Relaxed structures: P-1 CaGe2O5(010) on R-3c Al2O3(01-12)

2 cells of CaGe2O5(010) on 3 of Al2O3(01-12), with [001] along [20-2-1]; the film is strained by +2.9% and −2.6% in the plane and +0.4% along its normal. The learned potential PET-MAD placed the film on the substrate, for up to three pairs of terminations. DFT then relaxed up to 6 Å on each side of the interface, with the rest of the substrate held and the rest of the film rigid, and the same atoms of each slab alone.

The interface (60 Al, 16 Ca, 32 Ge and 170 O atoms), relaxed in r2SCAN+rVV10:
278
Lattice="4.7491 5.1145 0 -9.4981 5.1145 0 0 0 51.2" pbc="T T F"
O -1.608 1.017 6.657
O -5.515 3.575 6.659
O -0.766 3.575 6.659
O -6.357 6.132 6.657
O -1.608 6.132 6.657
O -5.515 8.689 6.659
Al -0.135 0.123 7.066
Al -2.239 2.68 7.066
Al -4.884 5.237 7.066
Al -0.135 5.237 7.066
Al -6.988 7.795 7.066
Al -2.239 7.795 7.066
O 0.93 1.597 7.572
O -3.304 4.154 7.572
O 1.445 4.154 7.572
O -3.819 6.712 7.572
O 0.93 6.712 7.572
O -3.304 9.268 7.572
Al -4.731 3.032 8.348
Al 0.019 3.032 8.348
Al -7.141 5.589 8.347
Al -2.392 5.589 8.347
Al 2.357 5.589 8.347
Al -4.731 8.146 8.348
O -1.639 2.291 8.796
O -5.484 4.849 8.797
O -0.735 4.849 8.797
O 4.014 4.849 8.797
O -6.388 7.406 8.796
O -1.639 7.406 8.796
O -4.013 3.118 10.074
O 0.736 3.118 10.074
O -7.86 5.676 10.073
O -3.111 5.676 10.073
O 1.638 5.676 10.073
O -4.013 8.232 10.074
Al -2.373 2.348 10.459
Al -4.75 4.905 10.46
Al -0.001 4.905 10.46
Al -7.122 7.462 10.459
Al -2.373 7.463 10.459
Al -4.75 10.02 10.46
O -0.92 1.233 11.167
O -6.203 3.791 11.167
O -1.454 3.791 11.167
O 3.295 3.791 11.167
O -5.669 6.348 11.167
O -0.92 6.348 11.167
Al -4.749 2.676 11.875
Al 0 2.676 11.875
Al -7.124 5.233 11.875
Al -2.375 5.233 11.875
Al 2.375 5.233 11.875
Al -4.749 7.79 11.875
O -3.102 1.909 12.23
O 1.647 1.909 12.23
O -4.022 4.466 12.23
O 0.727 4.466 12.23
O -3.102 7.023 12.23
O -4.022 9.58 12.23
O -0.727 2.763 13.576
O -6.396 5.32 13.576
O -1.647 5.32 13.576
O 3.102 5.32 13.576
O -5.476 7.878 13.576
O -0.727 7.878 13.576
Al -2.374 1.996 13.931
Al -4.749 4.553 13.931
Al 0 4.553 13.931
Al -7.124 7.11 13.931
Al -2.374 7.11 13.931
Al -4.749 9.668 13.931
O -3.295 3.438 14.639
O 1.454 3.438 14.639
O -8.578 5.995 14.639
O -3.829 5.995 14.639
O 0.92 5.995 14.639
O -3.295 8.553 14.639
Al 0 2.323 15.347
Al -7.124 4.881 15.347
Al -2.374 4.881 15.347
Al 2.374 4.881 15.347
Al -4.749 7.438 15.347
Al 0 7.438 15.347
O -1.647 1.556 15.702
O -5.476 4.113 15.702
O -0.727 4.113 15.702
O -6.396 6.671 15.702
O -1.647 6.671 15.702
O -5.476 9.228 15.702
O -4.022 2.411 17.047
O 0.727 2.411 17.047
O -7.851 4.968 17.047
O -3.102 4.968 17.047
O 1.647 4.968 17.047
O -4.022 7.525 17.047
Al -2.375 1.643 17.403
Al -4.749 4.201 17.403
Al 0 4.201 17.403
Al -7.124 6.758 17.403
Al -2.374 6.758 17.403
Al -4.749 9.315 17.403
O -0.922 0.529 18.098
O -1.454 3.086 18.091
O -5.668 5.641 18.097
O -0.92 5.643 18.107
O -6.203 8.198 18.1
O -1.454 8.2 18.107
Al -0.003 1.966 18.802
Al -7.134 4.531 18.808
Al -2.368 4.523 18.809
Al 2.378 4.525 18.811
Al -4.746 7.079 18.822
Al -0.005 7.087 18.822
O -4.008 3.754 19.202
O 0.732 3.753 19.18
O -7.855 6.318 19.198
O -3.099 6.304 19.2
O 1.629 6.316 19.196
O -4.022 8.87 19.2
O -0.774 2.048 20.464
O -6.367 4.615 20.47
O -1.616 4.564 20.489
O 3.067 4.581 20.487
O -5.455 7.127 20.5
O -0.746 7.17 20.51
Al -4.72 3.861 20.912
Al 0.056 3.854 20.887
Al 2.324 6.339 20.931
Al -7.086 6.436 20.911
Al -2.401 6.396 20.924
Al -4.808 8.915 20.922
O 1.402 2.69 21.639
O -8.561 5.262 21.649
O -3.322 2.717 21.719
O -3.796 5.261 21.669
O 0.889 5.297 21.659
O -3.275 7.846 21.656
Al -0.129 1.583 22.094
Al -7.049 4.203 22.111
Al -2.246 4.188 22.188
Al -0.129 6.765 22.248
Al 2.434 4.16 22.4
Al -4.77 6.799 22.431
O -1.594 5.847 22.641
O 3.136 5.88 22.601
O -5.509 8.444 22.579
O -0.799 3.246 22.743
O -5.537 3.37 22.664
O -6.348 5.833 22.704
O 1.631 3.954 24.001
O -4.035 6.565 24.092
Ca -5.482 4.807 24.727
Ca -0.209 2.836 25.013
Ge 2.121 5.045 25.235
Ge -2.979 7.404 25.18
O -1.211 7.647 25.187
O 3.799 5.548 25.332
O 1.199 6.511 25.333
O -3.313 9.123 25.436
O 1.17 1.367 26.173
O -3.849 3.818 26.19
O 1.59 3.917 26.541
Ge -0.011 7.215 26.517
O -3.25 6.348 26.56
Ge -4.553 9.946 26.555
O -0.832 5.505 26.829
O -5.434 8.226 26.796
Ge -2.494 4.738 26.936
Ge -7.031 7.425 26.938
O -1.373 3.18 27.196
O -5.975 5.836 27.275
O -1.082 8.041 27.938
O 3.771 5.527 27.978
O 1.116 6.748 28.138
Ge -6.555 4.497 28.247
O -3.554 9.448 28.159
Ge -1.898 1.868 28.251
Ca 0.452 4.434 28.39
Ca -4.182 7.105 28.393
O 1.741 2.358 28.617
O -3.078 4.841 28.657
O -1.307 2.267 29.887
O -6.023 4.791 29.914
Ca -0.093 0.193 30.126
Ca -4.842 2.751 30.126
Ge 2.419 2.704 30.173
Ge -2.33 5.261 30.173
O -0.585 5.444 30.2
O -5.334 8.001 30.2
O 1.806 4.304 30.547
O -2.944 6.861 30.547
O -2.914 3.998 31.237
O -7.663 6.556 31.237
O 1.31 6.652 31.436
O -3.439 9.209 31.436
Ge -1.877 2.476 31.749
Ge -6.627 5.033 31.749
Ge 0.497 5.034 31.749
Ge -4.252 7.591 31.749
O -0.316 3.415 32.064
O -5.065 5.972 32.064
O -0.84 0.954 32.262
O -5.588 3.511 32.262
O -0.811 5.764 32.95
O -5.561 8.322 32.95
O 1.579 4.626 33.298
Ge 3.324 4.806 33.325
O -3.17 7.183 33.298
Ge -1.425 7.364 33.325
Ca 1.088 2.204 33.373
Ca -3.661 4.761 33.373
O -2.505 2.678 33.564
O -7.254 5.236 33.564
O 3.981 5.086 34.927
O -0.768 7.644 34.927
Ca 0.389 5.561 35.119
Ca -4.36 8.118 35.119
Ge -1.849 2.957 35.166
O -0.104 3.139 35.193
Ge -6.598 5.514 35.166
O -4.853 5.697 35.193
O -2.462 4.557 35.54
O -7.211 7.114 35.54
O -2.433 1.694 36.23
O -7.182 4.251 36.23
O 1.792 4.348 36.429
O -2.958 6.905 36.429
Ge 0.979 2.73 36.742
Ge -3.77 5.287 36.742
Ge 3.353 5.286 36.742
Ge -1.396 7.843 36.742
O 0.166 1.111 37.057
O -4.584 3.668 37.057
O -0.358 6.322 37.255
O -5.107 8.879 37.255
O -0.33 3.46 37.943
O -5.079 6.017 37.943
O 2.061 2.322 38.292
O -2.688 4.879 38.292
Ge -0.943 5.059 38.319
Ge -5.692 7.616 38.319
Ca -3.179 2.457 38.366
Ca -7.928 5.014 38.366
O 2.726 5.489 38.557
O -2.023 8.046 38.557
O -0.218 5.408 39.851
O -4.967 7.965 39.851
Ca 0.889 3.197 40.112
Ca -3.86 5.755 40.112
Ge 3.335 5.819 40.208
Ge -1.414 8.377 40.208
O 0.329 0.866 40.259
O -4.42 3.423 40.259
O -2.2 2.231 40.569
O -6.949 4.788 40.569
O 2.748 4.489 41.215
O -2.001 7.046 41.215
Ge -0.909 5.487 41.519
Ge -5.658 8.044 41.519
O -2.531 4.699 41.67
O -7.28 7.256 41.67
Ge -3.358 2.987 41.971
O -0.066 3.934 41.996
Ge -8.107 5.544 41.971
O -4.815 6.491 41.996
O 0.422 6.439 42.26
O -4.327 8.996 42.26
O 0.025 1.169 42.931
O -4.724 3.726 42.931
O -2.226 2.451 43.347
O -6.975 5.008 43.347
Ge -0.458 2.804 43.369
Ca 1.762 5.082 43.399
Ge -5.207 5.361 43.369
Ca -2.987 7.639 43.399
O 0.435 3.666 44.539
O -4.314 6.223 44.539

The strained slab of P-1 CaGe2O5(010) alone (16 Ca, 32 Ge and 80 O atoms), relaxed in r2SCAN+rVV10:
128
Lattice="4.7491 5.1145 0 -9.4981 5.1145 0 0 0 33.6" pbc="T T F"
O 1.027 4.073 6.502
O -3.722 6.63 6.502
Ca -0.32 2.662 7.626
Ca -5.069 5.219 7.626
Ge 1.903 4.942 7.675
O 3.67 5.293 7.698
Ge -2.846 7.499 7.675
O -1.079 7.85 7.698
O 1.414 6.574 8.112
O -3.335 9.131 8.112
O 1.009 1.312 8.792
O -3.74 3.869 8.792
O 1.513 3.82 9.054
O -3.237 6.377 9.054
Ge 0.047 7.309 9.069
Ge -4.702 9.867 9.069
O -0.774 5.593 9.355
O -5.523 8.15 9.355
Ge -2.399 4.816 9.517
Ge -7.148 7.374 9.517
O -1.31 3.248 9.815
O -6.059 5.806 9.815
O 3.645 5.506 10.468
O -1.104 8.063 10.468
Ge -1.903 1.913 10.811
Ge -6.652 4.47 10.811
O 1.102 6.871 10.771
O -3.647 9.428 10.771
Ca 0.539 4.539 10.934
Ca -4.211 7.096 10.934
O 1.683 2.349 11.199
O -3.067 4.906 11.199
O -1.305 2.241 12.456
O -6.054 4.799 12.456
Ca -0.107 0.198 12.684
Ge 2.405 2.709 12.731
Ca -4.856 2.755 12.684
Ge -2.344 5.266 12.731
O -0.599 5.448 12.758
O -5.348 8.006 12.758
O 1.792 4.309 13.105
O -2.957 6.866 13.105
O -2.928 4.003 13.795
O -7.677 6.56 13.795
O 1.296 6.657 13.994
O -3.453 9.214 13.994
Ge -1.891 2.481 14.307
Ge -6.64 5.038 14.307
Ge 0.483 5.039 14.307
Ge -4.266 7.596 14.307
O -0.33 3.42 14.622
O -5.079 5.977 14.622
O -0.853 0.959 14.82
O -5.602 3.516 14.82
O -0.825 5.769 15.508
O -5.574 8.326 15.508
Ca 1.075 2.208 15.931
O 1.566 4.631 15.857
Ca -3.675 4.766 15.931
Ge 3.311 4.811 15.884
O -3.183 7.188 15.857
Ge -1.438 7.368 15.884
O -2.518 2.683 16.122
O -7.267 5.24 16.122
O 3.968 5.091 17.485
O -0.781 7.648 17.485
Ge -1.862 2.962 17.724
Ge -6.612 5.519 17.724
Ca 0.375 5.565 17.677
Ca -4.374 8.123 17.677
O -0.117 3.144 17.752
O -4.867 5.701 17.752
O -2.476 4.561 18.098
O -7.225 7.119 18.098
O -2.446 1.699 18.788
O -7.195 4.256 18.788
O 1.778 4.352 18.987
O -2.971 6.91 18.987
Ge 0.965 2.734 19.301
Ge -3.784 5.292 19.301
Ge 3.339 5.291 19.3
Ge -1.41 7.848 19.3
O 0.152 1.115 19.615
O -4.597 3.673 19.615
O -0.372 6.326 19.813
O -5.121 8.884 19.813
O -0.344 3.465 20.502
O -5.093 6.022 20.502
O 2.047 2.326 20.85
O -2.702 4.884 20.85
Ca -3.193 2.461 20.925
Ca -7.942 5.019 20.925
Ge -0.957 5.064 20.877
Ge -5.706 7.621 20.877
O 2.712 5.493 21.115
O -2.037 8.05 21.115
O -0.232 5.412 22.409
O -4.981 7.97 22.409
Ca 0.875 3.202 22.67
Ca -3.874 5.759 22.67
O 0.315 0.871 22.817
O -4.434 3.428 22.817
Ge 3.321 5.824 22.766
Ge -1.428 8.382 22.766
O -2.214 2.236 23.127
O -6.963 4.793 23.127
O 2.734 4.493 23.773
O -2.015 7.051 23.773
Ge -0.923 5.491 24.077
Ge -5.672 8.049 24.077
O -2.544 4.704 24.228
O -7.293 7.261 24.228
Ge -3.371 2.992 24.529
Ge -8.12 5.549 24.529
O -0.079 3.938 24.555
O -4.828 6.496 24.555
O 0.408 6.444 24.818
O -4.341 9.001 24.818
O 0.012 1.173 25.489
O -4.737 3.73 25.489
O -2.239 2.456 25.905
Ge -0.471 2.809 25.927
O -6.988 5.013 25.905
Ge -5.221 5.366 25.927
Ca 1.748 5.086 25.957
Ca -3.001 7.644 25.957
O 0.421 3.671 27.097
O -4.328 6.228 27.097
